Relaxed structures from a DFT study of tBuCOOH adsorbed on TiN(111), with a full layer of NH in the places of the next N

They can include metastable forms and reference structures, such as a clean host or a free molecule. Learned potentials proposed many of the starting structures, and made any amorphous part.

A slab (C5H22N48O14Ti48), relaxed in r2SCAN+rVV10 with the first 48 atoms held:
137
Lattice="10.3475 0 0 -5.1737 8.9612 0 0 0 31" pbc="T T F"
O 1.725 0 5
O 6.898 0 5
O -0.862 1.494 5
O 4.311 1.494 5
O 1.725 2.987 5
O 6.898 2.987 5
O -0.862 4.481 5
O 4.311 4.481 5
O -3.449 5.974 5
O 1.725 5.974 5
O -0.862 7.468 5
O 4.311 7.468 5
Ti 3.449 0 5.95
Ti 8.623 0 5.95
Ti 0.862 1.494 5.95
Ti 6.036 1.494 5.95
Ti -1.725 2.987 5.95
Ti 3.449 2.987 5.95
Ti 0.862 4.481 5.95
Ti 6.036 4.481 5.95
Ti -1.725 5.974 5.95
Ti 3.449 5.974 5.95
Ti -4.311 7.468 5.95
Ti 0.862 7.468 5.95
N 0 0 7.17
N 5.174 0 7.17
N 2.587 1.494 7.17
N 7.761 1.494 7.17
N 0 2.987 7.17
N 5.174 2.987 7.17
N -2.587 4.481 7.17
N 2.587 4.481 7.17
N 0 5.974 7.17
N 5.174 5.974 7.17
N -2.587 7.468 7.17
N 2.587 7.468 7.17
Ti 1.725 0 8.389
Ti 6.898 0 8.389
Ti -0.862 1.494 8.389
Ti 4.311 1.494 8.389
Ti 1.725 2.987 8.389
Ti 6.898 2.987 8.389
Ti -0.862 4.481 8.389
Ti 4.311 4.481 8.389
Ti -3.449 5.974 8.389
Ti 1.725 5.974 8.389
Ti -0.862 7.468 8.389
Ti 4.311 7.468 8.389
N 3.449 0.001 9.612
N 8.623 0 9.611
N 0.863 1.494 9.612
N 6.035 1.493 9.612
N -1.724 2.986 9.609
N 3.449 2.986 9.612
N 0.863 4.481 9.609
N 6.035 4.481 9.608
N -1.724 5.975 9.609
N 3.45 5.975 9.611
N -4.311 7.469 9.611
N 0.863 7.469 9.611
Ti 5.175 0.001 10.838
Ti 2.589 1.491 10.844
Ti 7.762 1.495 10.833
Ti -0.002 2.994 10.834
Ti 5.176 2.991 10.834
Ti 2.586 4.482 10.834
Ti 7.759 4.478 10.826
Ti 0.002 5.975 10.829
Ti 5.173 5.97 10.833
Ti -2.585 7.472 10.835
Ti 2.587 7.469 10.836
Ti -5.17 8.96 10.841
N -0.864 1.497 12.05
N 1.724 2.99 12.05
N -0.862 4.482 12.047
N 6.896 5.974 12.04
N -0.861 7.473 12.05
N 6.897 0.001 12.052
N 4.31 1.487 12.058
N 6.899 2.988 12.051
N 4.312 4.482 12.051
N 1.726 5.974 12.053
N 4.311 7.466 12.052
N -3.444 8.959 12.063
Ti -1.712 5.968 13.244
Ti 8.616 0.009 13.283
Ti 0.861 1.503 13.28
Ti 6.031 1.495 13.286
Ti -1.724 2.993 13.288
Ti 3.457 2.996 13.276
Ti 0.873 4.485 13.289
Ti 6.046 4.487 13.283
Ti 3.463 5.983 13.293
Ti -4.315 7.477 13.284
Ti 0.862 7.465 13.284
Ti -1.731 8.956 13.324
N 10.335 0.006 14.339
N -0.002 5.973 14.35
N 2.587 1.503 14.358
N 7.76 1.496 14.357
N 0.002 2.988 14.358
N 5.176 2.99 14.353
N -2.584 4.493 14.353
N 2.591 4.48 14.357
N 5.182 5.976 14.36
N -2.593 7.471 14.383
N 2.586 7.47 14.355
N 0.003 8.959 14.365
H -2.544 6.969 15.271
H 10.316 0.033 15.352
H 7.745 1.496 15.372
H 2.579 1.621 15.365
H -0.008 2.985 15.372
H 5.18 2.999 15.367
H -2.601 4.514 15.368
H 2.594 4.48 15.372
H 5.255 5.948 15.373
H -0.043 5.957 15.364
H 2.567 7.467 15.369
H 0.007 8.939 15.379
H -3.02 8.54 15.89
O -3.399 8.81 16.772
O -3.325 6.6 17.163
H 3.977 7.703 17.439
H 9.661 0.436 17.544
C -3.697 7.713 17.475
C 4.395 8.464 18.103
C -4.593 8.018 18.667
H 1.309 1.094 18.918
H 5.137 5.953 18.921
H 3.693 8.623 18.924
C 1.189 0.185 19.506
C 5.583 6.757 19.507
H 6.543 6.4 19.881
H -3.008 8.859 19.901
H 0.533 0.403 20.352
H 4.935 6.97 20.36

A slab (C5H22N48O14Ti48), relaxed in r2SCAN+rVV10 with the first 48 atoms held:
137
Lattice="10.3475 0 0 -5.1737 8.9612 0 0 0 31" pbc="T T F"
O 1.725 0 5
O 6.898 0 5
O -0.862 1.494 5
O 4.311 1.494 5
O 1.725 2.987 5
O 6.898 2.987 5
O -0.862 4.481 5
O 4.311 4.481 5
O -3.449 5.974 5
O 1.725 5.974 5
O -0.862 7.468 5
O 4.311 7.468 5
Ti 3.449 0 5.95
Ti 8.623 0 5.95
Ti 0.862 1.494 5.95
Ti 6.036 1.494 5.95
Ti -1.725 2.987 5.95
Ti 3.449 2.987 5.95
Ti 0.862 4.481 5.95
Ti 6.036 4.481 5.95
Ti -1.725 5.974 5.95
Ti 3.449 5.974 5.95
Ti -4.311 7.468 5.95
Ti 0.862 7.468 5.95
N 0 0 7.17
N 5.174 0 7.17
N 2.587 1.494 7.17
N 7.761 1.494 7.17
N 0 2.987 7.17
N 5.174 2.987 7.17
N -2.587 4.481 7.17
N 2.587 4.481 7.17
N 0 5.974 7.17
N 5.174 5.974 7.17
N -2.587 7.468 7.17
N 2.587 7.468 7.17
Ti 1.725 0 8.389
Ti 6.898 0 8.389
Ti -0.862 1.494 8.389
Ti 4.311 1.494 8.389
Ti 1.725 2.987 8.389
Ti 6.898 2.987 8.389
Ti -0.862 4.481 8.389
Ti 4.311 4.481 8.389
Ti -3.449 5.974 8.389
Ti 1.725 5.974 8.389
Ti -0.862 7.468 8.389
Ti 4.311 7.468 8.389
N 3.45 0 9.609
N 8.622 0 9.608
N 0.863 1.494 9.609
N 6.036 1.494 9.611
N -1.724 2.988 9.611
N 3.45 2.988 9.611
N 0.862 4.482 9.612
N 6.036 4.481 9.611
N -1.724 5.974 9.612
N 3.449 5.973 9.612
N -4.311 7.467 9.609
N 0.862 7.467 9.612
Ti 5.173 0.002 10.834
Ti 2.589 1.494 10.83
Ti 7.76 1.49 10.832
Ti 0.002 2.992 10.835
Ti 5.174 2.989 10.836
Ti -2.583 4.479 10.841
Ti 2.588 4.481 10.838
Ti 0.002 5.971 10.844
Ti 5.175 5.976 10.834
Ti -2.589 7.474 10.834
Ti 2.589 7.471 10.834
Ti 5.172 8.959 10.826
N 1.725 0.001 12.047
N 9.483 1.494 12.04
N -3.451 5.978 12.05
N -0.863 7.47 12.049
N 6.899 0.002 12.051
N 4.313 1.494 12.053
N 1.726 2.993 12.05
N 6.898 2.986 12.052
N -0.857 4.478 12.063
N 4.311 4.482 12.052
N 1.723 5.967 12.058
N 4.312 7.469 12.051
Ti 0.875 1.488 13.244
Ti 3.46 0.004 13.289
Ti 8.633 0.007 13.283
Ti 6.05 1.502 13.292
Ti -1.729 2.997 13.283
Ti 3.449 2.985 13.284
Ti 0.856 4.475 13.325
Ti 6.029 4.489 13.284
Ti -1.726 5.983 13.28
Ti 3.444 5.976 13.287
Ti -4.311 7.474 13.288
Ti 0.871 7.477 13.275
N 7.748 4.486 14.341
N 0.003 0.012 14.353
N 2.585 1.492 14.35
N 7.769 1.496 14.36
N -0.006 2.99 14.384
N 5.173 2.99 14.355
N 2.59 4.479 14.365
N 0 5.984 14.357
N 5.173 5.977 14.358
N -2.584 7.469 14.358
N 2.589 7.471 14.352
N 0.004 8.96 14.357
H 0.028 2.484 15.27
H -0.016 0.03 15.368
H 5.183 0 15.371
H 2.545 1.476 15.364
H 7.842 1.472 15.372
H 5.156 2.981 15.369
H 2.594 4.459 15.379
H 7.729 4.516 15.353
H 5.161 5.977 15.372
H -0.01 6.102 15.364
H -2.595 7.466 15.372
H 2.593 7.481 15.367
H -0.414 4.063 15.887
O -0.781 4.345 16.77
O -0.795 2.133 17.16
C -1.119 3.261 17.474
H 6.55 3.475 17.465
H 7.21 5.115 17.6
C 7.041 4.182 18.14
C -1.987 3.604 18.677
H 7.578 1.59 18.877
H 6.364 4.382 18.973
H -1.083 5.563 18.979
C 8.089 2.338 19.483
C -1.277 4.651 19.543
H 9.019 1.895 19.843
H -0.326 4.269 19.919
H 7.462 2.579 20.344
H -1.905 4.9 20.401

A slab (C5H22N48O14Ti48), relaxed in r2SCAN+rVV10 with the first 48 atoms held:
137
Lattice="10.3475 0 0 -5.1737 8.9612 0 0 0 31" pbc="T T F"
O 1.725 0 5
O 6.898 0 5
O -0.862 1.494 5
O 4.311 1.494 5
O 1.725 2.987 5
O 6.898 2.987 5
O -0.862 4.481 5
O 4.311 4.481 5
O -3.449 5.974 5
O 1.725 5.974 5
O -0.862 7.468 5
O 4.311 7.468 5
Ti 3.449 0 5.95
Ti 8.623 0 5.95
Ti 0.862 1.494 5.95
Ti 6.036 1.494 5.95
Ti -1.725 2.987 5.95
Ti 3.449 2.987 5.95
Ti 0.862 4.481 5.95
Ti 6.036 4.481 5.95
Ti -1.725 5.974 5.95
Ti 3.449 5.974 5.95
Ti -4.311 7.468 5.95
Ti 0.862 7.468 5.95
N 0 0 7.17
N 5.174 0 7.17
N 2.587 1.494 7.17
N 7.761 1.494 7.17
N 0 2.987 7.17
N 5.174 2.987 7.17
N -2.587 4.481 7.17
N 2.587 4.481 7.17
N 0 5.974 7.17
N 5.174 5.974 7.17
N -2.587 7.468 7.17
N 2.587 7.468 7.17
Ti 1.725 0 8.389
Ti 6.898 0 8.389
Ti -0.862 1.494 8.389
Ti 4.311 1.494 8.389
Ti 1.725 2.987 8.389
Ti 6.898 2.987 8.389
Ti -0.862 4.481 8.389
Ti 4.311 4.481 8.389
Ti -3.449 5.974 8.389
Ti 1.725 5.974 8.389
Ti -0.862 7.468 8.389
Ti 4.311 7.468 8.389
N 8.624 -0.001 9.609
N 0.864 1.493 9.609
N 6.035 1.493 9.608
N -1.724 2.988 9.609
N 3.45 2.988 9.611
N 0.863 4.482 9.611
N 6.036 4.481 9.611
N -1.725 5.975 9.612
N 3.45 5.974 9.611
N -4.311 7.468 9.612
N 0.862 7.467 9.612
N -1.725 8.96 9.612
Ti -0.002 0.007 10.834
Ti 5.176 0.003 10.834
Ti 2.586 1.494 10.834
Ti 7.759 1.491 10.825
Ti 0.003 2.988 10.829
Ti 5.173 2.983 10.833
Ti -2.585 4.485 10.834
Ti 2.587 4.482 10.836
Ti 0.002 5.975 10.838
Ti 5.177 5.973 10.841
Ti -2.584 7.465 10.844
Ti 2.588 7.469 10.834
N 1.725 0.002 12.05
N -0.862 1.495 12.046
N 6.896 2.987 12.04
N -0.86 4.486 12.049
N 4.31 7.471 12.05
N 6.899 0.001 12.051
N 4.313 1.495 12.052
N 1.727 2.987 12.053
N 4.312 4.479 12.052
N -3.444 5.971 12.063
N 1.724 5.975 12.052
N -0.864 7.461 12.058
Ti -1.712 2.981 13.242
Ti 3.458 0.009 13.276
Ti 8.624 0.006 13.288
Ti 0.873 1.498 13.289
Ti 6.046 1.499 13.282
Ti 3.463 2.995 13.293
Ti 0.862 4.478 13.285
Ti 6.033 4.49 13.285
Ti -1.73 5.968 13.323
Ti 3.443 5.983 13.284
Ti -4.312 7.477 13.281
Ti 0.857 7.469 13.286
N -0.002 2.986 14.35
N 5.162 5.979 14.341
N 0.002 0.001 14.358
N 5.176 0.003 14.353
N 2.591 1.493 14.357
N 7.764 1.505 14.352
N 5.183 2.989 14.361
N 2.587 4.483 14.355
N 7.756 4.483 14.381
N 0.003 5.972 14.365
N -2.587 7.476 14.359
N 2.586 7.47 14.357
H 7.816 3.973 15.264
H 5.182 0.011 15.367
H 2.593 1.493 15.372
H 7.748 1.53 15.367
H -0.045 2.969 15.363
H 5.252 2.957 15.373
H 2.568 4.48 15.369
H 0.007 5.951 15.379
H 5.144 6.003 15.354
H 2.573 7.471 15.372
H -2.593 7.589 15.367
H 5.165 8.96 15.372
H -3.016 5.535 15.888
O 6.953 5.787 16.776
O 7.09 3.577 17.151
H 4.015 4.675 17.461
C 6.692 4.678 17.474
H 4.531 6.364 17.607
C 4.442 5.417 18.142
C 5.805 4.95 18.679
H 5.186 2.881 18.881
H 3.748 5.554 18.974
H -3.8 6.977 18.979
C 5.638 3.667 19.486
C 6.428 6.053 19.544
H 6.601 3.299 19.841
H -2.941 5.749 19.921
H 4.997 3.857 20.349
H 5.781 6.251 20.402

A slab (C5H22N48O14Ti48), relaxed in r2SCAN+rVV10 with the first 48 atoms held:
137
Lattice="10.3475 0 0 -5.1737 8.9612 0 0 0 31" pbc="T T F"
O 1.725 0 5
O 6.898 0 5
O -0.862 1.494 5
O 4.311 1.494 5
O 1.725 2.987 5
O 6.898 2.987 5
O -0.862 4.481 5
O 4.311 4.481 5
O -3.449 5.974 5
O 1.725 5.974 5
O -0.862 7.468 5
O 4.311 7.468 5
Ti 3.449 0 5.95
Ti 8.623 0 5.95
Ti 0.862 1.494 5.95
Ti 6.036 1.494 5.95
Ti -1.725 2.987 5.95
Ti 3.449 2.987 5.95
Ti 0.862 4.481 5.95
Ti 6.036 4.481 5.95
Ti -1.725 5.974 5.95
Ti 3.449 5.974 5.95
Ti -4.311 7.468 5.95
Ti 0.862 7.468 5.95
N 0 0 7.17
N 5.174 0 7.17
N 2.587 1.494 7.17
N 7.761 1.494 7.17
N 0 2.987 7.17
N 5.174 2.987 7.17
N -2.587 4.481 7.17
N 2.587 4.481 7.17
N 0 5.974 7.17
N 5.174 5.974 7.17
N -2.587 7.468 7.17
N 2.587 7.468 7.17
Ti 1.725 0 8.389
Ti 6.898 0 8.389
Ti -0.862 1.494 8.389
Ti 4.311 1.494 8.389
Ti 1.725 2.987 8.389
Ti 6.898 2.987 8.389
Ti -0.862 4.481 8.389
Ti 4.311 4.481 8.389
Ti -3.449 5.974 8.389
Ti 1.725 5.974 8.389
Ti -0.862 7.468 8.389
Ti 4.311 7.468 8.389
N 3.449 0 9.611
N 8.623 0 9.613
N 0.862 1.493 9.611
N 6.036 1.493 9.609
N -1.724 2.987 9.609
N 3.448 2.988 9.611
N 0.864 4.481 9.612
N 6.035 4.481 9.609
N -1.723 5.975 9.608
N 3.449 5.975 9.612
N -4.312 7.469 9.611
N 0.863 7.468 9.612
Ti 5.176 0.003 10.834
Ti 2.586 1.494 10.837
Ti 7.757 1.5 10.834
Ti 0 2.989 10.834
Ti 5.174 2.986 10.829
Ti -2.582 4.482 10.825
Ti 2.588 4.481 10.84
Ti -0.003 5.975 10.833
Ti 5.17 5.976 10.835
Ti -2.582 7.468 10.832
Ti 2.589 7.465 10.844
Ti -5.173 8.958 10.842
N 6.897 0.002 12.05
N -0.864 1.497 12.049
N 6.898 2.989 12.047
N 4.307 4.482 12.05
N -3.447 5.977 12.04
N 1.727 -0.001 12.053
N 4.311 1.493 12.053
N 1.725 2.989 12.052
N -0.863 4.482 12.051
N 1.732 5.973 12.058
N -0.863 7.468 12.052
N 4.312 7.462 12.063
Ti 6.042 4.471 13.242
Ti 8.623 0.01 13.279
Ti 0.866 1.509 13.283
Ti 6.034 1.491 13.289
Ti -1.724 2.993 13.288
Ti 3.458 2.991 13.285
Ti 0.871 4.489 13.286
Ti -1.728 5.971 13.282
Ti 3.465 5.981 13.326
Ti -4.311 7.479 13.285
Ti 0.858 7.469 13.278
Ti -1.732 8.958 13.293
N 0.003 0.017 14.337
N 2.587 1.496 14.355
N 7.76 1.494 14.357
N 0 2.99 14.357
N 5.178 2.99 14.35
N 2.589 4.478 14.365
N 7.751 4.485 14.352
N -0.002 5.975 14.353
N 5.173 5.982 14.383
N -2.592 7.461 14.361
N 2.582 7.474 14.361
N 0 8.958 14.358
H 10.318 0.035 15.349
H 5.559 5.655 15.27
H 2.578 1.497 15.37
H 7.752 1.491 15.372
H -0.014 2.998 15.371
H 5.199 3.006 15.365
H 2.59 4.456 15.379
H 7.718 4.502 15.367
H -0.029 5.965 15.367
H -2.606 7.37 15.372
H 2.477 7.525 15.369
H -0.014 8.948 15.373
H 4.515 6.922 15.908
O 4.528 7.396 16.784
O 6.296 6.063 17.158
H 2.218 0.043 17.399
H 0.605 0.778 17.379
C 5.611 7.017 17.469
C 1.339 0.27 18.008
C -4.422 7.951 18.63
H 1.641 0.954 18.803
H 3.919 8.786 18.777
H -2.477 7.06 18.992
C 4.654 8.293 19.412
C -3.388 7.296 19.541
H 4.198 7.395 19.832
H 6.576 6.367 19.965
H 10.079 0.002 20.237
H -3.14 7.974 20.359

A slab (C5H22N48O14Ti48), relaxed in r2SCAN+rVV10 with the first 48 atoms held:
137
Lattice="10.3475 0 0 -5.1737 8.9612 0 0 0 31" pbc="T T F"
O 1.725 0 5
O 6.898 0 5
O -0.862 1.494 5
O 4.311 1.494 5
O 1.725 2.987 5
O 6.898 2.987 5
O -0.862 4.481 5
O 4.311 4.481 5
O -3.449 5.974 5
O 1.725 5.974 5
O -0.862 7.468 5
O 4.311 7.468 5
Ti 3.449 0 5.95
Ti 8.623 0 5.95
Ti 0.862 1.494 5.95
Ti 6.036 1.494 5.95
Ti -1.725 2.987 5.95
Ti 3.449 2.987 5.95
Ti 0.862 4.481 5.95
Ti 6.036 4.481 5.95
Ti -1.725 5.974 5.95
Ti 3.449 5.974 5.95
Ti -4.311 7.468 5.95
Ti 0.862 7.468 5.95
N 0 0 7.17
N 5.174 0 7.17
N 2.587 1.494 7.17
N 7.761 1.494 7.17
N 0 2.987 7.17
N 5.174 2.987 7.17
N -2.587 4.481 7.17
N 2.587 4.481 7.17
N 0 5.974 7.17
N 5.174 5.974 7.17
N -2.587 7.468 7.17
N 2.587 7.468 7.17
Ti 1.725 0 8.389
Ti 6.898 0 8.389
Ti -0.862 1.494 8.389
Ti 4.311 1.494 8.389
Ti 1.725 2.987 8.389
Ti 6.898 2.987 8.389
Ti -0.862 4.481 8.389
Ti 4.311 4.481 8.389
Ti -3.449 5.974 8.389
Ti 1.725 5.974 8.389
Ti -0.862 7.468 8.389
Ti 4.311 7.468 8.389
N 8.623 0.001 9.611
N 0.862 1.493 9.613
N 6.036 1.493 9.611
N -1.725 2.987 9.611
N 3.449 2.986 9.608
N 0.861 4.481 9.609
N 6.037 4.48 9.61
N -1.725 5.975 9.612
N 3.45 5.975 9.609
N -4.311 7.468 9.611
N 0.862 7.468 9.61
N -1.726 8.96 9.613
Ti 2.591 1.497 10.835
Ti 7.762 1.496 10.837
Ti -0.001 2.991 10.834
Ti 5.171 2.985 10.831
Ti 2.585 4.476 10.825
Ti 7.758 4.482 10.84
Ti 0.003 5.976 10.834
Ti 5.177 5.976 10.833
Ti -2.589 7.468 10.842
Ti 2.587 7.47 10.833
Ti -5.174 8.96 10.839
Ti 0.001 8.959 10.835
N 6.899 2.986 12.05
N 4.312 4.477 12.039
N 1.723 5.975 12.043
N 6.898 0.001 12.054
N -0.863 1.494 12.052
N 4.31 1.495 12.053
N 1.727 2.989 12.051
N -0.86 4.481 12.053
N -3.451 5.977 12.059
N -0.862 7.468 12.053
N 4.315 7.471 12.052
N -3.454 8.953 12.058
Ti 3.442 5.985 13.24
Ti 3.447 0.008 13.284
Ti 8.618 0.001 13.294
Ti 0.865 1.494 13.278
Ti 6.035 1.506 13.283
Ti -1.713 2.989 13.291
Ti 3.451 3.001 13.292
Ti 0.872 4.487 13.285
Ti 6.052 4.482 13.273
Ti -1.716 5.976 13.286
Ti 0.86 7.479 13.29
Ti 6.031 7.453 13.319
N 2.585 7.466 14.349
N -0.002 0.008 14.351
N 5.17 0.005 14.357
N 2.586 1.497 14.353
N 7.761 1.497 14.357
N 0.005 2.987 14.355
N 5.173 2.999 14.359
N -2.578 4.476 14.353
N 2.596 4.492 14.353
N 0.005 5.977 14.359
N 5.178 5.967 14.38
N -2.585 7.471 14.365
H 4.806 5.606 15.259
H 0.005 0.043 15.363
H 5.168 0.003 15.371
H 2.579 1.501 15.368
H 7.751 1.49 15.371
H 0.02 2.991 15.369
H 5.16 2.992 15.374
H 2.615 4.542 15.367
H 7.736 4.477 15.367
H 0.015 5.957 15.373
H 2.593 7.344 15.357
H -2.515 7.487 15.377
H 5.671 6.933 15.999
O 5.569 7.39 16.876
O 3.901 5.908 17.117
H 2.596 8.818 17.31
H 9.348 0.655 17.427
C 4.477 6.913 17.484
C 8.591 0.105 17.989
C 4.009 7.798 18.629
H 8.199 0.758 18.772
H 2.088 6.801 18.79
H -4.393 8.713 18.978
C 2.933 7.067 19.425
C 5.187 8.174 19.532
H 3.324 6.146 19.86
H 5.642 7.285 19.974
H 2.576 7.708 20.234
H 4.832 8.812 20.345

A slab (C5H22N48O14Ti48), relaxed in rev-vdW-DF2 with the first 48 atoms held:
137
Lattice="10.362 0 0 -5.181 8.9737 0 0 0 31.0434" pbc="T T F"
O 1.727 0 5.007
O 6.908 0 5.007
O -0.863 1.496 5.007
O 4.317 1.496 5.007
O 1.727 2.991 5.007
O 6.908 2.991 5.007
O -0.863 4.487 5.007
O 4.317 4.487 5.007
O -3.454 5.982 5.007
O 1.727 5.982 5.007
O -0.863 7.479 5.007
O 4.317 7.479 5.007
Ti 3.454 0 5.958
Ti 8.635 0 5.958
Ti 0.863 1.496 5.958
Ti 6.045 1.496 5.958
Ti -1.727 2.991 5.958
Ti 3.454 2.991 5.958
Ti 0.863 4.487 5.958
Ti 6.045 4.487 5.958
Ti -1.727 5.982 5.958
Ti 3.454 5.982 5.958
Ti -4.317 7.479 5.958
Ti 0.863 7.479 5.958
N 0 0 7.18
N 5.181 0 7.18
N 2.591 1.496 7.18
N 7.772 1.496 7.18
N 0 2.991 7.18
N 5.181 2.991 7.18
N -2.591 4.487 7.18
N 2.591 4.487 7.18
N 0 5.982 7.18
N 5.181 5.982 7.18
N -2.591 7.479 7.18
N 2.591 7.479 7.18
Ti 1.727 0 8.401
Ti 6.908 0 8.401
Ti -0.863 1.496 8.401
Ti 4.317 1.496 8.401
Ti 1.727 2.991 8.401
Ti 6.908 2.991 8.401
Ti -0.863 4.487 8.401
Ti 4.317 4.487 8.401
Ti -3.454 5.982 8.401
Ti 1.727 5.982 8.401
Ti -0.863 7.479 8.401
Ti 4.317 7.479 8.401
N 3.454 0.001 9.624
N 8.635 0 9.626
N 0.863 1.496 9.624
N 6.044 1.495 9.622
N -1.726 2.991 9.622
N 3.453 2.992 9.624
N 0.865 4.488 9.625
N 6.044 4.487 9.622
N -1.726 5.984 9.621
N 3.454 5.984 9.625
N -4.318 7.479 9.624
N 0.865 7.479 9.625
Ti 5.183 0.003 10.849
Ti 7.768 1.502 10.849
Ti 0 2.993 10.85
Ti 5.181 2.99 10.844
Ti -2.586 4.489 10.841
Ti -0.002 5.984 10.848
Ti -2.585 7.478 10.848
Ti 2.59 1.497 10.852
Ti 2.592 4.487 10.855
Ti 5.178 5.984 10.851
Ti 2.593 7.476 10.859
Ti -5.18 8.972 10.858
N 1.729 -0.001 12.068
N 6.906 0.002 12.065
N -0.865 1.499 12.065
N 4.317 1.495 12.069
N 1.728 2.993 12.068
N 6.907 2.993 12.062
N -0.864 4.488 12.067
N 4.313 4.489 12.066
N -3.452 5.986 12.056
N 1.735 5.981 12.074
N -0.864 7.478 12.067
N 4.318 7.473 12.08
Ti 8.634 0.009 13.294
Ti 0.866 1.51 13.298
Ti 6.042 1.492 13.303
Ti -1.726 2.995 13.302
Ti 3.462 2.994 13.301
Ti 0.871 4.495 13.301
Ti 6.05 4.474 13.256
Ti -1.732 5.978 13.297
Ti 3.469 5.989 13.343
Ti -4.317 7.489 13.302
Ti 0.857 7.479 13.291
Ti -1.735 8.97 13.305
N 0.002 0.016 14.365
N 2.59 1.498 14.381
N 7.77 1.495 14.383
N -0.001 2.994 14.383
N 5.185 2.994 14.376
N 2.592 4.484 14.391
N 7.761 4.49 14.378
N -0.003 5.984 14.379
N 5.179 5.991 14.411
N -2.596 7.472 14.387
N 2.583 7.485 14.384
N 0 8.971 14.383
H 5.576 5.65 15.3
H 10.335 0.034 15.387
H 2.586 1.495 15.405
H 7.763 1.494 15.407
H -0.013 3.001 15.406
H 5.206 3.01 15.4
H 2.593 4.462 15.415
H 7.734 4.5 15.402
H -0.026 5.976 15.403
H -2.604 7.402 15.409
H 2.479 7.538 15.401
H -0.014 8.962 15.407
H 4.506 6.897 15.913
O 4.478 7.356 16.814
O 6.228 5.992 17.239
H 0.442 0.703 17.619
C 5.52 6.938 17.553
H 2.086 0.009 17.695
C 1.159 0.177 18.266
C 5.755 7.817 18.783
H 3.706 8.589 18.867
H 1.397 0.829 19.12
H -2.652 6.943 19.202
C 4.431 8.081 19.517
C -3.604 7.134 19.715
H 3.979 7.141 19.868
H 6.372 6.169 20.072
H 4.618 8.717 20.395
H -3.413 7.777 20.587

A slab (C5H22N48O14Ti48), relaxed in vdW-DF2 with the first 48 atoms held:
137
Lattice="10.6041 0 0 -5.3021 9.1834 0 0 0 31.7688" pbc="T T F"
O 1.768 0 5.124
O 7.069 0 5.124
O -0.883 1.531 5.124
O 4.418 1.531 5.124
O 1.768 3.061 5.124
O 7.069 3.061 5.124
O -0.883 4.592 5.124
O 4.418 4.592 5.124
O -3.535 6.122 5.124
O 1.768 6.122 5.124
O -0.883 7.653 5.124
O 4.418 7.653 5.124
Ti 3.534 0 6.098
Ti 8.837 0 6.098
Ti 0.883 1.531 6.098
Ti 6.186 1.531 6.098
Ti -1.768 3.061 6.098
Ti 3.534 3.061 6.098
Ti 0.883 4.592 6.098
Ti 6.186 4.592 6.098
Ti -1.768 6.122 6.098
Ti 3.534 6.122 6.098
Ti -4.418 7.653 6.098
Ti 0.883 7.653 6.098
N 0 0 7.348
N 5.302 0 7.348
N 2.651 1.531 7.348
N 7.953 1.531 7.348
N 0 3.061 7.348
N 5.302 3.061 7.348
N -2.651 4.592 7.348
N 2.651 4.592 7.348
N 0 6.122 7.348
N 5.302 6.122 7.348
N -2.651 7.653 7.348
N 2.651 7.653 7.348
Ti 1.768 0 8.597
Ti 7.069 0 8.597
Ti -0.883 1.531 8.597
Ti 4.418 1.531 8.597
Ti 1.768 3.061 8.597
Ti 7.069 3.061 8.597
Ti -0.883 4.592 8.597
Ti 4.418 4.592 8.597
Ti -3.535 6.122 8.597
Ti 1.768 6.122 8.597
Ti -0.883 7.653 8.597
Ti 4.418 7.653 8.597
N 3.535 0.001 9.848
N 8.837 -0.001 9.849
N 0.884 1.53 9.848
N 6.186 1.53 9.845
N -1.767 3.061 9.846
N 3.534 3.062 9.848
N 0.885 4.592 9.849
N 6.185 4.593 9.846
N -1.767 6.123 9.845
N 3.535 6.123 9.849
N -4.419 7.654 9.848
N 0.885 7.653 9.848
Ti 5.306 0.004 11.101
Ti 2.651 1.532 11.104
Ti 7.949 1.537 11.101
Ti 0 3.062 11.102
Ti 5.303 3.058 11.095
Ti -2.645 4.594 11.093
Ti 2.652 4.594 11.109
Ti -0.004 6.124 11.099
Ti 5.297 6.125 11.105
Ti 2.653 7.649 11.111
Ti -2.645 7.652 11.102
Ti -5.3 9.182 11.11
N 1.769 -0.001 12.348
N 7.068 0.002 12.344
N -0.885 1.534 12.344
N 4.419 1.53 12.346
N 1.767 3.062 12.346
N 7.07 3.061 12.341
N -0.884 4.592 12.345
N 4.414 4.593 12.345
N -3.532 6.124 12.336
N -0.884 7.653 12.345
N 1.771 6.121 12.351
N 4.417 7.648 12.359
Ti 8.836 0.009 13.606
Ti 0.889 1.545 13.616
Ti 6.183 1.526 13.621
Ti -1.766 3.063 13.619
Ti 3.545 3.067 13.613
Ti 0.891 4.601 13.612
Ti 6.192 4.582 13.574
Ti -1.771 6.116 13.615
Ti -4.419 7.662 13.62
Ti 0.875 7.652 13.6
Ti -1.774 9.181 13.619
Ti 3.549 6.133 13.661
N 0.003 0.015 14.678
N 2.652 1.534 14.693
N 7.952 1.53 14.697
N 0.001 3.062 14.696
N 5.305 3.062 14.689
N 2.654 4.59 14.704
N 7.947 4.593 14.69
N -0.003 6.123 14.692
N 5.306 6.122 14.704
N -2.655 7.647 14.699
N 2.646 7.659 14.705
N -0.001 9.18 14.697
H 10.573 0.045 15.694
H 2.659 1.54 15.712
H 7.949 1.529 15.717
H -0.011 3.075 15.716
H 5.324 3.084 15.708
H 2.641 4.559 15.724
H 7.912 4.605 15.71
H 5.548 5.915 15.673
H -0.018 6.118 15.712
H -2.653 7.587 15.717
H 2.51 7.724 15.713
H -0.008 9.173 15.717
H 4.449 7.237 16.63
O 4.619 7.799 17.421
H 0.944 0.873 17.692
O 6.318 6.316 17.721
H -2.83 9.156 17.684
C 5.766 7.357 18.037
C 1.661 0.34 18.32
H 2.083 1.048 19.038
C -4.323 8.352 19.093
H 9.689 0.257 19.343
H -2.449 7.261 19.403
C -3.282 7.645 19.991
C 5.113 8.903 19.952
H -3.73 6.805 20.526
H 4.593 8.094 20.471
H 0.208 0.405 20.705
H -2.894 8.354 20.727
